Relaxed structures from a DFT study of a Si dangling bond (backed by two Si and one Ge) near the interface of SiO2 on Si0.75Ge0.25(110) strained to Si

They can include metastable forms and reference structures, such as a clean host or a free molecule. Learned potentials proposed many of the starting structures, and made any amorphous part.

A reaction's end (Ge24H7O73Si128, net moment 1 μB), relaxed in r2SCAN:
232
Lattice="10.8886 0 0 0 11.5491 0 -0.1192 0.8476 31.2664" pbc="T T T"
Si 1.404 4.066 0.534
H 4.022 4.583 0.477
Si 1.472 0.269 0.632
Si 7.933 2.164 0.634
Si 3.1 5.783 0.56
Si 7.962 6.082 0.635
Si 1.531 7.796 0.716
Si 2.74 9.83 0.731
Si 6.633 0.218 0.847
Si 2.85 2.183 0.764
Si 8.08 9.934 0.83
Si 6.692 4.138 0.865
Si 6.724 8.043 0.881
Si 0.007 0.29 2.527
Si 9.481 2.182 2.466
Si 10.862 4.115 2.471
Si 9.468 6.023 2.485
Ge 0.025 7.917 2.589
Si 9.556 9.912 2.63
Si 4.031 6.098 2.736
Si 3.995 9.929 2.713
Si 5.339 0.282 2.774
Si 4.022 2.214 2.775
Ge 5.395 4.153 2.833
Ge 5.404 8.024 2.826
Si 8.154 2.184 4.477
Si 1.275 4.165 4.488
Si 8.183 6.042 4.513
Si 1.239 0.276 4.558
Si 6.773 0.289 4.615
Ge 2.608 2.208 4.648
Si 2.655 6.06 4.611
Si 1.288 7.95 4.635
Ge 2.64 9.906 4.648
Ge 8.184 9.903 4.605
Si 6.851 4.119 4.676
Si 6.822 7.95 4.7
Si 10.846 0.25 6.521
Ge 9.462 2.173 6.489
Ge 10.862 4.155 6.497
Si 4.072 6.043 6.511
Si 9.488 6.091 6.478
Si 5.448 0.258 6.563
Ge 4.067 2.21 6.596
Si 5.461 4.144 6.567
Si 5.421 7.974 6.587
Si 10.847 7.987 6.567
Si 4.071 9.901 6.576
Si 9.501 9.899 6.59
Ge 8.113 6.064 8.435
Ge 1.336 0.271 8.482
Si 6.778 0.271 8.495
Si 2.692 2.224 8.537
Si 8.116 2.194 8.473
Si 1.324 4.109 8.485
Si 6.764 4.105 8.504
Ge 2.706 6.052 8.48
Si 1.326 7.998 8.489
Si 6.739 8.008 8.537
Si 2.726 9.877 8.512
Si 8.132 9.903 8.505
Si 9.477 2.191 10.4
Si -0.023 4.089 10.416
Si 4.064 6.088 10.437
Ge 9.532 6.065 10.41
Si 0.005 8.022 10.442
Si 9.501 9.904 10.42
Ge 5.393 11.82 10.45
Si 10.842 11.824 10.445
Si 4 2.207 10.472
Ge 5.405 4.129 10.468
Si 5.418 7.99 10.487
Si 4.025 9.867 10.478
Si 8.12 2.197 12.328
Si 2.667 2.192 12.402
Si 1.306 4.106 12.361
Si 6.77 4.099 12.421
Ge 2.664 6.068 12.359
Ge 8.124 6.056 12.397
Si 1.295 8.024 12.417
Si 6.733 7.995 12.441
Si 2.695 9.904 12.425
Ge 8.149 9.903 12.392
Si 1.332 11.81 12.364
Si 6.763 11.839 12.406
Si 4.043 2.178 14.311
Ge 9.507 2.223 14.26
Si 5.413 4.079 14.338
Si -0.004 4.156 14.308
Ge 4.086 6.071 14.337
Si 9.516 6.067 14.323
Si 5.406 11.832 14.328
Si -0.043 7.985 14.363
Si 5.414 8.036 14.397
Si 4.02 9.924 14.395
Si 9.473 9.871 14.38
Ge 0.002 11.787 14.351
Si 1.44 4.104 16.17
Ge 8.069 6.056 16.219
Si 2.762 2.174 16.267
Ge 8.19 2.202 16.28
Si 6.724 4.097 16.276
Si 2.712 6.04 16.269
Si 8.066 9.916 16.265
Si 6.743 11.836 16.26
Si 1.34 11.854 16.336
Ge 1.289 7.977 16.372
Si 6.684 8.023 16.387
Si 2.695 9.925 16.38
Si 0.183 4.203 18.099
Si 9.504 5.943 18.084
Si 4.093 2.183 18.221
Si 9.654 2.335 18.192
Si 5.419 4.114 18.242
Si 4.018 6.001 18.206
Si 9.398 9.98 18.172
Si 5.434 11.801 18.213
Si 10.648 7.984 18.262
Si -0.046 11.821 18.259
Si 5.284 7.949 18.357
Si 3.991 9.974 18.379
H 3.169 2.169 19.395
O 8.606 2.752 19.397
O 8.591 5.502 19.393
O 1.043 4.35 19.517
O 6.413 11.736 19.538
O 6.363 4.113 19.602
O 3.08 6.025 19.559
O 8.52 10.126 19.566
O 0.849 11.594 19.622
O 6.114 7.674 19.777
O 3.116 10.267 19.759
Si 7.939 4.124 19.954
Si 1.905 5.371 20.446
Si 0.261 7.949 20.542
Si 7.409 10.871 20.467
Si 1.767 10.662 20.58
O 0.992 6.573 21.023
O 1.061 9.278 21.02
H 9.825 7.984 21.189
Si 6.128 8.178 21.309
O 6.646 9.713 21.302
O 8.218 4.103 21.52
O 8.055 11.916 21.515
O 2.527 4.579 21.696
O 1.98 11.497 21.936
O 4.651 8.189 21.99
O 7.018 7.194 22.261
O 3.087 2.158 22.567
O 4.969 4.011 22.618
Si 3.368 3.737 22.76
Si 7.691 0.837 23.019
Si 8.722 4.585 22.956
O 9.209 6.137 22.993
Si 2.098 1.017 23.139
O 6.596 2.016 23.063
O 9.974 3.704 23.438
Si 8.14 7.271 23.448
O 0.715 1.692 23.645
Si 4.49 8.335 23.597
O 8.47 8.865 23.576
Si 6.087 3.427 23.652
O 9.039 1.261 23.772
O 7.023 11.15 23.785
O 7.387 4.372 23.873
O 3.278 9.319 23.958
Si 10.211 2.283 24.177
O 4.137 6.88 24.232
O 5.89 8.881 24.221
O 2.938 4.085 24.293
Si 7.291 9.687 24.368
O 2.728 11.821 24.432
H 0.427 9.226 24.768
O 0.832 10.095 24.754
Si 2.426 10.307 24.922
O 7.876 6.884 25.024
O 5.332 3.289 25.09
Si 3.884 3.831 25.594
O 10.098 2.54 25.781
Si 3.63 6.737 25.769
O 2.024 6.981 25.854
O 7.734 9.875 25.912
O 10.313 7.194 26.159
O 9.091 4.916 26.333
O 4.014 5.27 26.342
Si 8.83 6.513 26.284
H 7.018 0.719 26.505
O 2.881 10.085 26.463
O 3.215 2.728 26.552
O 4.381 7.903 26.592
Si 9.442 3.457 26.942
Si 0.837 7.035 26.947
O 5.383 10.403 26.863
Si 6.917 10.87 26.917
Si 4.165 9.406 27.17
O 8.096 2.845 27.615
O 8.125 7.069 27.625
O 1.358 1.278 27.822
O 0.892 5.729 27.872
O 1.089 8.277 27.938
Si 2.623 2.27 27.973
O 10.457 3.569 28.2
O 7.496 10.689 28.422
O 9.86 11.931 28.541
O 3.737 1.474 28.841
O 2.136 3.597 28.778
Si 0.761 4.447 28.824
O 4.075 9.208 28.763
O 9.739 9.33 28.803
O 7.316 4.998 28.902
Si 7.42 3.401 28.983
Si 7.402 6.596 28.987
Si 0.526 12.073 28.982
O 5.907 2.86 29.082
O 5.915 7.237 29.088
Si 0.425 9.125 29.124
Si 8.943 10.709 29.109
O 1.133 10.58 29.188
Si 4.786 8.179 29.787
Si 4.791 2.056 29.919
O 8.29 2.969 30.298
O 8.303 6.99 30.293
O 0.617 1.282 30.416
O 0.456 4.863 30.362
O 3.575 7.336 30.437
O 0.58 8.423 30.575
O 8.838 10.877 30.705
O 5.533 0.9 30.772
O 3.969 3.017 30.926
O 5.54 9.062 30.904
H 3.561 10.732 30.857
H 5.65 5.005 30.97

A reaction's end (Ge24H7O73Si128, net moment 1 μB), relaxed in r2SCAN:
232
Lattice="10.8886 0 0 0 11.5491 0 -0.1192 0.8476 31.2664" pbc="T T T"
Si 1.519 4.12 0.535
Si 1.504 0.337 0.604
Si 7.938 2.163 0.623
Si 7.962 6.083 0.619
Si 2.876 6.062 0.691
Si 1.464 7.913 0.658
Si 2.729 9.892 0.7
Si 2.911 2.222 0.754
Si 6.723 8.055 0.839
Si 8.092 9.947 0.811
Si 6.636 0.218 0.858
Si 6.724 4.133 0.878
Si 9.503 2.21 2.447
Si 0.022 4.132 2.444
Si 0.024 0.317 2.502
Si 9.491 6.032 2.459
Ge 0.019 7.956 2.576
Si 9.558 9.939 2.622
Si 4.028 6.061 2.725
Si 3.996 9.912 2.688
Si 5.354 0.257 2.787
Si 4.04 2.184 2.781
Ge 5.391 4.127 2.797
Ge 5.403 8.001 2.791
Si 1.247 0.278 4.542
Si 8.164 2.203 4.455
Si 1.284 4.168 4.485
Si 8.2 6.048 4.488
Si 6.79 0.298 4.62
Ge 2.616 2.209 4.644
Si 2.668 6.054 4.613
Si 1.303 7.952 4.614
Ge 2.653 9.908 4.633
Ge 8.191 9.914 4.598
Si 6.854 4.135 4.653
Si 6.83 7.955 4.669
Si 10.853 0.252 6.505
Ge 9.466 2.177 6.474
Ge -0.02 4.157 6.491
Si 4.084 6.048 6.51
Si 9.496 6.093 6.462
Si 5.46 0.265 6.561
Ge 4.078 2.216 6.59
Si 5.473 4.15 6.555
Si 5.438 7.978 6.569
Si 10.862 7.986 6.55
Si 4.086 9.905 6.562
Si 9.513 9.897 6.579
Ge 8.126 6.067 8.422
Ge 1.345 0.274 8.469
Si 6.792 0.272 8.491
Si 2.703 2.227 8.53
Si 8.128 2.196 8.465
Si 1.335 4.113 8.478
Si 6.776 4.108 8.494
Ge 2.718 6.056 8.476
Si 1.338 8.001 8.477
Si 6.751 8.011 8.524
Si 2.738 9.88 8.499
Si 8.147 9.904 8.497
Si 9.49 2.193 10.392
Si -0.011 4.091 10.408
Si 4.077 6.09 10.433
Ge 9.544 6.067 10.399
Si 0.018 8.024 10.433
Si 9.514 9.905 10.414
Si -0.033 11.825 10.437
Ge 5.406 11.82 10.446
Si 4.012 2.207 10.466
Ge 5.418 4.129 10.46
Si 5.43 7.992 10.478
Si 4.035 9.868 10.468
Si 8.135 2.196 12.323
Si 2.68 2.192 12.396
Si 1.319 4.106 12.352
Si 6.783 4.098 12.415
Ge 2.678 6.069 12.356
Ge 8.136 6.058 12.387
Si 1.309 8.024 12.409
Si 6.745 7.997 12.436
Si 2.708 9.904 12.419
Ge 8.163 9.903 12.387
Si 1.344 11.81 12.36
Si 6.777 11.839 12.402
Si 4.057 2.175 14.307
Ge 9.52 2.22 14.257
Si 5.426 4.076 14.335
Si 0.009 4.156 14.299
Ge 4.101 6.07 14.336
Si 9.53 6.067 14.312
Si 5.42 11.829 14.325
Si -0.027 7.984 14.358
Si 5.427 8.037 14.396
Si 4.032 9.924 14.391
Si 9.487 9.87 14.377
Ge 0.017 11.785 14.351
Si 1.457 4.102 16.157
Ge 8.079 6.057 16.204
Si 2.779 2.171 16.266
Ge 8.201 2.196 16.277
Si 6.74 4.094 16.273
Si 2.729 6.038 16.271
Si 8.081 9.912 16.265
Si 6.755 11.83 16.258
Si 1.354 11.852 16.341
Ge 1.308 7.976 16.368
Si 6.693 8.022 16.391
Si 2.713 9.926 16.382
Si 0.188 4.196 18.074
Si 9.517 5.942 18.062
Si 4.112 2.183 18.22
Si 9.666 2.328 18.188
Si 5.441 4.112 18.244
Si 4.033 5.993 18.212
Si 9.413 9.972 18.174
Si 5.455 11.801 18.218
Si 10.666 7.976 18.256
Si -0.032 11.814 18.27
Si 5.29 7.948 18.37
Si 4.005 9.977 18.387
H 3.187 2.17 19.394
O 8.628 2.755 19.399
O 8.601 5.508 19.37
O 1.045 4.338 19.493
O 6.443 11.744 19.538
O 6.384 4.111 19.606
O 3.099 5.996 19.57
O 8.53 10.108 19.566
O 0.856 11.585 19.64
O 6.107 7.68 19.8
O 3.129 10.275 19.765
Si 7.964 4.132 19.948
Si 1.909 5.341 20.436
Si 0.276 7.925 20.538
Si 7.432 10.87 20.468
Si 1.775 10.648 20.592
O 1.004 6.546 21.02
O 1.08 9.252 21.012
H 9.841 7.964 21.188
Si 6.112 8.202 21.326
O 6.652 9.728 21.309
O 8.267 4.134 21.51
O 8.098 11.901 21.519
O 2.506 4.512 21.676
O 4.627 8.239 21.991
O 1.973 11.459 21.965
O 6.983 7.224 22.302
O 3.116 2.099 22.583
O 4.959 3.995 22.585
Si 3.365 3.689 22.739
Si 7.713 0.846 23.01
O 6.62 2.028 23.004
Si 8.73 4.61 22.961
O 9.187 6.172 23.025
Si 2.099 0.984 23.163
O 9.978 3.732 23.462
Si 8.1 7.287 23.493
O 0.723 1.703 23.631
Si 6.091 3.423 23.609
Si 4.445 8.359 23.598
O 8.418 8.881 23.663
O 9.046 1.287 23.782
O 7.375 4.384 23.844
O 7.025 11.181 23.792
O 3.203 9.297 23.977
Si 10.227 2.301 24.182
O 4.122 6.882 24.202
O 5.819 8.943 24.244
O 2.93 4.043 24.27
Si 7.23 9.726 24.416
O 2.689 11.79 24.481
H 0.364 9.225 24.843
O 0.784 10.087 24.834
O 5.34 3.263 25.047
Si 2.383 10.275 24.978
O 7.825 6.866 25.056
Si 3.894 3.799 25.558
Si 3.615 6.714 25.735
O 10.146 2.54 25.791
O 2.013 6.982 25.838
O 7.59 9.931 25.979
O 10.301 7.166 26.113
O 9.087 4.889 26.314
O 4.009 5.246 26.284
Si 8.822 6.484 26.279
H 6.678 0.72 26.498
O 3.265 2.704 26.547
O 2.859 10.015 26.511
O 4.38 7.848 26.585
Si 9.469 3.45 26.948
Si 0.816 7.036 26.921
Si 6.767 10.9 27.004
O 5.302 10.287 27.192
Si 4.071 9.275 27.288
O 8.128 2.82 27.611
O 8.167 7.028 27.646
O 1.378 1.295 27.783
O 0.905 5.741 27.856
O 1.009 8.293 27.905
Si 2.644 2.277 27.963
O 10.458 3.604 28.223
O 7.475 10.883 28.458
O 9.865 12.03 28.541
H 4.445 5.104 28.572
O 9.679 9.428 28.717
O 2.142 3.6 28.752
Si 0.785 4.47 28.827
O 3.731 1.488 28.872
O 7.319 4.96 28.925
O 3.853 8.89 28.851
Si 7.456 3.361 28.985
Si 7.44 6.557 29.002
Si 0.539 12.121 28.956
O 5.962 2.778 29.07
O 5.968 7.226 29.096
Si 0.354 9.18 29.067
O 1.11 10.613 29.129
Si 8.934 10.817 29.096
H 4.31 5.02 29.294
Si 4.811 2.061 29.929
Si 4.791 8.035 29.865
O 8.329 2.941 30.3
O 8.353 6.956 30.295
O 0.658 1.334 30.384
O 0.551 4.909 30.367
O 0.474 8.518 30.535
O 3.841 7.022 30.704
O 8.874 10.92 30.703
O 5.498 0.896 30.814
H 3.551 10.745 30.825
O 4.04 3.088 30.92
O 5.527 9.072 30.863

A reaction's end (Ge24H7O73Si128, net moment 1 μB), relaxed in r2SCAN:
232
Lattice="10.8886 0 0 0 11.5491 0 -0.1192 0.8476 31.2664" pbc="T T T"
Si 1.517 4.111 0.537
Si 1.489 0.33 0.614
Si 7.932 2.171 0.627
Si 7.968 6.082 0.629
Si 2.867 6.056 0.684
Si 1.459 7.91 0.661
Si 2.724 9.89 0.705
Si 6.637 0.219 0.849
Si 2.899 2.208 0.765
Si 6.677 4.142 0.833
Si 6.721 8.048 0.842
Si 8.085 9.944 0.809
Si 0.024 4.129 2.449
Si 0.006 0.314 2.504
Si 9.495 2.212 2.451
Si 9.495 6.031 2.464
Ge 0.014 7.958 2.577
Si 9.545 9.935 2.624
Si 4.03 6.056 2.716
Si 3.992 9.912 2.691
Si 5.35 0.256 2.779
Si 4.043 2.187 2.784
Ge 5.4 4.128 2.808
Ge 5.399 8.002 2.79
Si 1.24 0.278 4.541
Si 8.162 2.201 4.462
Si 1.285 4.166 4.487
Si 8.2 6.049 4.493
Si 6.785 0.298 4.615
Ge 2.615 2.206 4.644
Si 2.668 6.053 4.605
Si 1.3 7.95 4.612
Ge 2.646 9.909 4.633
Ge 8.184 9.912 4.601
Si 6.855 4.135 4.656
Si 6.825 7.953 4.669
Si 10.851 0.251 6.507
Ge 9.466 2.176 6.478
Ge -0.02 4.156 6.492
Si 4.081 6.048 6.506
Si 9.496 6.093 6.465
Si 5.457 0.264 6.558
Ge 4.075 2.214 6.591
Si 5.47 4.15 6.555
Si 5.434 7.978 6.568
Si 10.862 7.986 6.551
Si 4.081 9.905 6.561
Si 9.511 9.896 6.58
Ge 8.123 6.067 8.423
Ge 1.344 0.273 8.47
Si 6.79 0.271 8.489
Si 2.701 2.226 8.531
Si 8.125 2.195 8.466
Si 1.334 4.112 8.479
Si 6.774 4.107 8.492
Ge 2.716 6.055 8.474
Si 1.337 8.001 8.478
Si 6.748 8.011 8.523
Si 2.737 9.88 8.499
Si 8.145 9.904 8.497
Si 9.488 2.192 10.393
Si -0.013 4.091 10.409
Si 4.075 6.09 10.431
Ge 9.542 6.067 10.4
Si 0.017 8.024 10.433
Si 9.512 9.905 10.414
Si -0.035 11.825 10.438
Ge 5.405 11.82 10.445
Si 4.011 2.207 10.466
Ge 5.417 4.129 10.459
Si 5.429 7.992 10.478
Si 4.035 9.868 10.469
Si 8.133 2.196 12.323
Si 2.679 2.192 12.397
Si 1.318 4.106 12.353
Si 6.782 4.098 12.415
Ge 2.677 6.069 12.355
Ge 8.135 6.057 12.388
Si 1.307 8.024 12.41
Si 6.744 7.997 12.436
Si 2.707 9.904 12.419
Ge 8.162 9.903 12.388
Si 1.343 11.81 12.36
Si 6.775 11.839 12.402
Si 4.056 2.175 14.307
Ge 9.519 2.221 14.257
Si 5.425 4.077 14.334
Si 0.008 4.156 14.3
Ge 4.099 6.07 14.335
Si 9.529 6.067 14.313
Si 5.419 11.829 14.325
Si -0.028 7.984 14.358
Si 5.426 8.037 14.396
Si 4.031 9.924 14.391
Si 9.486 9.87 14.378
Ge 0.016 11.785 14.351
Si 1.456 4.102 16.159
Ge 8.079 6.057 16.206
Si 2.777 2.171 16.266
Ge 8.201 2.197 16.277
Si 6.739 4.095 16.273
Si 2.728 6.038 16.27
Si 8.08 9.912 16.265
Si 6.755 11.831 16.258
Si 1.352 11.851 16.341
Ge 1.306 7.976 16.368
Si 6.692 8.022 16.391
Si 2.711 9.926 16.381
Si 0.189 4.197 18.078
Si 9.517 5.943 18.064
Si 4.111 2.183 18.22
Si 9.665 2.329 18.188
Si 5.44 4.112 18.244
Si 4.033 5.994 18.21
Si 9.411 9.973 18.176
Si 5.453 11.801 18.217
Si 10.666 7.977 18.258
Si -0.034 11.815 18.269
Si 5.291 7.948 18.369
Si 4.004 9.976 18.385
H 3.186 2.17 19.394
O 8.626 2.755 19.398
O 8.6 5.508 19.371
O 1.046 4.341 19.497
O 6.439 11.743 19.538
O 6.383 4.111 19.605
O 3.098 5.999 19.567
O 8.527 10.108 19.567
O 0.856 11.586 19.638
O 6.107 7.68 19.799
O 3.128 10.274 19.764
Si 7.962 4.132 19.948
Si 1.911 5.344 20.437
Si 0.278 7.928 20.54
Si 7.428 10.87 20.469
Si 1.777 10.651 20.591
O 1.007 6.55 21.021
O 1.08 9.257 21.016
H 9.842 7.965 21.189
Si 6.114 8.199 21.326
O 6.647 9.727 21.309
O 8.265 4.132 21.51
O 8.092 11.903 21.519
O 2.513 4.518 21.676
O 4.631 8.226 21.996
O 1.979 11.468 21.96
O 6.993 7.223 22.297
O 3.119 2.109 22.592
O 4.967 3.998 22.587
Si 3.372 3.699 22.744
Si 7.713 0.846 23.013
O 6.62 2.027 23.015
Si 8.736 4.609 22.959
O 9.195 6.17 23.02
Si 2.103 0.988 23.164
O 9.984 3.73 23.457
Si 8.109 7.286 23.489
O 0.727 1.701 23.636
Si 6.096 3.427 23.615
Si 4.452 8.349 23.603
O 8.426 8.88 23.659
O 9.05 1.285 23.778
O 7.384 4.384 23.847
O 7.028 11.178 23.793
O 3.211 9.291 23.978
Si 10.229 2.3 24.181
O 4.129 6.875 24.214
O 5.827 8.936 24.243
O 2.94 4.063 24.272
Si 7.236 9.722 24.414
O 2.697 11.787 24.475
H 0.368 9.224 24.836
O 0.789 10.086 24.821
Si 2.388 10.273 24.971
O 5.346 3.276 25.054
O 7.833 6.865 25.051
Si 3.899 3.808 25.564
Si 3.621 6.713 25.748
O 10.143 2.544 25.789
O 2.018 6.982 25.846
O 7.598 9.927 25.977
O 10.303 7.169 26.119
O 9.088 4.894 26.328
O 4.009 5.247 26.309
Si 8.823 6.489 26.282
H 6.704 0.723 26.494
O 3.258 2.699 26.53
O 2.857 10.019 26.507
O 4.385 7.856 26.586
Si 0.819 7.039 26.926
Si 9.471 3.449 26.951
Si 6.776 10.901 26.997
O 5.303 10.303 27.17
Si 4.076 9.287 27.28
O 8.13 2.814 27.613
O 8.156 7.046 27.639
O 1.375 1.302 27.787
O 0.9 5.745 27.864
O 1.016 8.297 27.908
Si 2.649 2.276 27.952
O 10.47 3.595 28.22
O 7.475 10.874 28.456
O 9.863 12.031 28.544
O 2.162 3.61 28.738
O 9.683 9.428 28.714
O 3.742 1.48 28.846
Si 0.794 4.467 28.824
O 3.864 8.911 28.844
O 7.354 4.963 28.912
Si 7.455 3.365 28.981
H 4.332 5.057 28.981
Si 7.434 6.562 28.993
Si 0.537 12.125 28.959
O 5.943 2.819 29.07
O 5.942 7.192 29.087
Si 0.357 9.183 29.068
O 1.111 10.617 29.133
Si 8.934 10.815 29.096
Si 4.808 2.055 29.916
Si 4.78 8.027 29.853
O 8.315 2.936 30.301
O 8.333 6.972 30.293
O 0.656 1.337 30.388
O 0.555 4.894 30.367
O 0.472 8.521 30.536
O 3.801 7.026 30.671
O 8.873 10.913 30.704
O 5.523 0.895 30.786
H 3.547 10.751 30.83
O 4.011 3.043 30.92
O 5.527 9.044 30.861
H 5.583 5.037 30.98

A reaction's end (Ge24H7O73Si128, net moment 1 μB), relaxed in HSE06:
232
Lattice="10.8886 0 0 0 11.5491 0 -0.1192 0.8476 31.2664" pbc="T T T"
Si 1.518 4.117 0.548
Si 1.51 0.333 0.631
Si 7.942 2.166 0.649
Si 7.963 6.088 0.632
Si 2.875 6.061 0.697
Si 1.467 7.913 0.673
Si 2.733 9.891 0.727
Si 2.911 2.222 0.776
Si 8.079 9.951 0.821
Si 6.63 0.226 0.877
Si 6.733 4.136 0.904
Si 6.717 8.054 0.854
Si 0.021 0.317 2.517
Si 9.505 2.21 2.466
Si 0.019 4.134 2.454
Si 9.489 6.031 2.47
Ge 0.017 7.957 2.588
Si 9.555 9.941 2.625
Si 4.024 6.061 2.732
Si 3.996 9.914 2.71
Si 5.351 0.258 2.805
Si 4.043 2.184 2.796
Ge 5.39 4.13 2.817
Ge 5.4 8 2.807
Si 8.162 2.204 4.465
Si 1.282 4.172 4.49
Si 8.201 6.049 4.496
Si 1.243 0.277 4.552
Si 6.79 0.3 4.63
Si 2.667 6.055 4.619
Si 1.302 7.952 4.624
Ge 2.651 9.909 4.65
Ge 8.191 9.915 4.603
Ge 2.611 2.21 4.654
Si 6.858 4.137 4.667
Si 6.832 7.954 4.68
Si 10.851 0.251 6.512
Ge 9.465 2.177 6.48
Ge -0.021 4.159 6.496
Si 4.086 6.049 6.511
Si 9.496 6.096 6.465
Si 5.462 0.265 6.568
Ge 4.08 2.217 6.595
Si 5.474 4.152 6.562
Si 5.438 7.978 6.575
Si 10.861 7.987 6.556
Si 4.089 9.906 6.572
Si 9.514 9.896 6.584
Ge 8.124 6.069 8.422
Ge 1.347 0.273 8.471
Si 6.794 0.273 8.494
Si 2.703 2.228 8.533
Si 8.126 2.196 8.469
Si 1.336 4.113 8.48
Si 6.777 4.108 8.496
Ge 2.719 6.057 8.476
Si 1.339 8.004 8.478
Si 6.75 8.014 8.527
Si 2.74 9.879 8.503
Si 8.146 9.905 8.498
Si 9.49 2.193 10.39
Si -0.01 4.089 10.407
Si 4.079 6.093 10.431
Ge 9.548 6.069 10.396
Si 0.02 8.028 10.43
Si 9.515 9.906 10.411
Si -0.034 11.825 10.436
Ge 5.405 11.82 10.445
Si 4.011 2.208 10.465
Ge 5.417 4.13 10.459
Si 5.431 7.993 10.479
Si 4.036 9.866 10.47
Si 8.135 2.197 12.316
Si 1.32 4.106 12.346
Si 2.677 2.191 12.391
Si 6.785 4.098 12.41
Ge 2.676 6.072 12.351
Ge 8.137 6.059 12.381
Si 1.308 8.028 12.404
Si 6.745 7.998 12.434
Si 2.709 9.905 12.415
Ge 8.164 9.904 12.383
Si 1.346 11.808 12.352
Si 6.778 11.841 12.399
Ge 9.525 2.221 14.245
Si 4.058 2.174 14.294
Si 5.425 4.074 14.322
Si 0.013 4.158 14.291
Ge 4.103 6.072 14.329
Si 9.535 6.069 14.303
Si -0.025 7.986 14.349
Ge 0.019 11.783 14.342
Si 5.42 11.83 14.317
Si 5.428 8.041 14.392
Si 4.033 9.925 14.383
Si 9.487 9.867 14.372
Si 1.464 4.102 16.144
Ge 8.076 6.06 16.187
Si 6.756 11.829 16.246
Si 2.783 2.171 16.25
Ge 8.203 2.196 16.263
Si 6.743 4.093 16.25
Si 2.731 6.039 16.263
Si 8.078 9.912 16.255
Si 1.36 11.853 16.326
Ge 1.307 7.976 16.359
Si 6.69 8.025 16.387
Si 2.713 9.927 16.369
Si 9.518 5.94 18.042
Si 0.194 4.199 18.058
Si 4.121 2.182 18.197
Si 9.674 2.331 18.168
Si 5.452 4.107 18.217
Si 4.041 5.985 18.2
Si 10.656 7.978 18.241
Si 9.413 9.98 18.161
Si -0.027 11.818 18.248
Si 5.455 11.798 18.203
Si 5.283 7.949 18.365
Si 4 9.98 18.373
O 8.607 5.499 19.347
H 3.199 2.177 19.37
O 8.648 2.754 19.386
O 1.046 4.343 19.475
O 6.435 11.733 19.524
O 6.399 4.098 19.571
O 3.118 5.964 19.559
O 8.538 10.13 19.553
O 0.857 11.594 19.617
O 3.126 10.29 19.747
O 6.091 7.686 19.796
Si 7.972 4.126 19.926
Si 1.914 5.336 20.42
Si 0.282 7.926 20.517
Si 7.43 10.873 20.456
Si 1.771 10.656 20.571
O 1.024 6.556 20.987
O 1.081 9.257 20.976
H 9.857 7.957 21.184
Si 6.115 8.204 21.322
O 6.663 9.723 21.292
O 8.264 4.134 21.487
O 8.079 11.907 21.511
O 2.49 4.512 21.671
O 4.637 8.246 21.997
O 1.947 11.458 21.951
O 6.987 7.229 22.297
O 3.073 2.097 22.568
O 4.935 3.968 22.572
Si 3.341 3.68 22.731
Si 8.709 4.602 22.944
Si 7.697 0.836 23.006
O 6.605 2.015 23.01
O 9.173 6.16 23.016
Si 2.066 0.979 23.152
O 9.944 3.715 23.457
Si 8.098 7.279 23.493
O 0.692 1.691 23.63
Si 6.071 3.413 23.598
Si 4.453 8.361 23.601
O 8.423 8.869 23.663
O 9.024 1.271 23.786
O 7.347 4.385 23.812
O 7.014 11.162 23.775
O 3.227 9.317 23.976
Si 10.199 2.29 24.183
O 4.1 6.893 24.202
O 5.833 8.921 24.249
O 2.919 4.033 24.262
Si 7.235 9.717 24.41
O 2.669 11.794 24.467
H 0.4 9.196 24.834
O 0.801 10.064 24.841
O 5.327 3.264 25.038
Si 2.395 10.28 24.977
O 7.835 6.859 25.056
Si 3.884 3.798 25.549
Si 3.602 6.716 25.734
O 10.119 2.538 25.79
O 2.002 6.978 25.854
O 7.602 9.94 25.965
O 10.297 7.151 26.137
O 9.07 4.883 26.323
O 4 5.245 26.267
Si 8.816 6.477 26.289
H 6.669 0.718 26.486
O 3.258 2.708 26.545
O 2.885 10.028 26.505
O 4.369 7.843 26.585
Si 0.811 7.039 26.941
Si 9.464 3.45 26.955
Si 6.778 10.901 26.993
O 5.325 10.269 27.193
Si 4.085 9.274 27.287
O 8.136 2.824 27.643
O 8.155 7.021 27.653
O 1.395 1.294 27.811
O 0.91 5.759 27.892
O 1.003 8.304 27.911
Si 2.654 2.286 27.968
O 10.471 3.615 28.212
O 7.498 10.895 28.438
H 4.45 5.109 28.556
O 9.884 12.032 28.568
O 2.147 3.609 28.747
O 9.688 9.436 28.742
Si 0.791 4.473 28.835
O 3.871 8.891 28.849
O 3.752 1.513 28.871
Si 7.469 3.369 29.017
O 7.333 4.963 28.953
Si 7.44 6.559 29.017
Si 0.556 12.119 28.98
O 5.975 2.793 29.109
O 5.967 7.218 29.114
Si 0.361 9.185 29.083
O 1.122 10.612 29.148
Si 8.94 10.825 29.106
H 4.311 5.031 29.279
Si 4.814 2.076 29.948
Si 4.791 8.032 29.873
O 8.338 2.953 30.332
O 8.348 6.963 30.31
O 0.675 1.323 30.409
O 0.559 4.89 30.38
O 0.488 8.524 30.547
O 3.83 7.027 30.707
O 8.844 10.926 30.708
O 5.492 0.912 30.837
O 4.03 3.093 30.936
O 5.524 9.061 30.877
H 3.557 10.746 30.855
